Relaxed point defects in Sc3O (P-3m1)

Each is one defect in a periodic cell, named by the atoms that it adds and removes. Nearby atoms may have rearranged, and its site needn't be the most stable one. Unless it was free, the lattice is the bulk crystal's, which may come from another functional.

One interstitial O atom (O15Sc42), relaxed in r2SCAN with the lattice free:
57
Lattice="6.7615 5.8557 0 1.6904 -8.7835 0 0 0 -16.3555" pbc="T T T"
O 1.692 -4.88 -15.445
O 5.071 -4.877 -15.445
O 3.38 -1.952 -15.445
O 6.763 -1.955 -15.437
O 1.687 0.978 -15.437
O 5.072 0.977 -15.431
O 6.764 3.908 -15.437
Sc 1.688 -6.829 -14.942
Sc 3.381 -3.903 -14.948
Sc 6.762 -3.906 -14.942
Sc 1.693 -0.974 -14.942
Sc 5.072 -0.978 -14.945
Sc 3.378 1.954 -14.945
Sc 6.764 1.955 -14.945
Sc 1.698 -4.895 -12.115
Sc 5.082 -4.864 -12.115
Sc 3.363 -1.949 -12.115
Sc 6.759 -1.947 -12.104
Sc 1.695 0.978 -12.104
Sc 5.072 0.977 -12.137
Sc 6.76 3.9 -12.104
Sc 1.696 -6.898 -9.465
Sc 3.381 -3.903 -9.512
Sc 6.817 -3.865 -9.465
Sc 5.043 -0.961 -9.532
Sc 1.63 -0.946 -9.465
Sc 6.764 1.921 -9.532
Sc 3.408 1.97 -9.532
O 0 0.001 -8.181
Sc 6.823 -1.98 -6.897
Sc 1.635 0.939 -6.897
Sc 5.072 0.977 -6.851
Sc 6.757 3.972 -6.897
Sc 5.045 -4.896 -6.83
Sc 1.689 -4.847 -6.83
Sc 3.41 -1.966 -6.83
Sc 1.692 -6.826 -4.258
Sc 6.757 -3.904 -4.258
Sc 1.694 -0.979 -4.258
Sc 3.381 -3.903 -4.225
Sc 5.089 -0.977 -4.248
Sc 3.371 1.938 -4.248
Sc 6.755 1.969 -4.248
Sc 1.689 -4.881 -1.418
Sc 5.074 -4.88 -1.418
Sc 6.759 -1.952 -1.421
Sc 3.381 -1.948 -1.418
Sc 1.691 0.98 -1.421
Sc 5.072 0.977 -1.415
Sc 6.764 3.903 -1.421
O 1.688 -6.834 -0.926
O 3.381 -3.903 -0.932
O 6.766 -3.904 -0.926
O 1.689 -0.971 -0.926
O 5.073 -0.974 -0.917
O 3.381 1.951 -0.917
O 6.76 1.953 -0.917
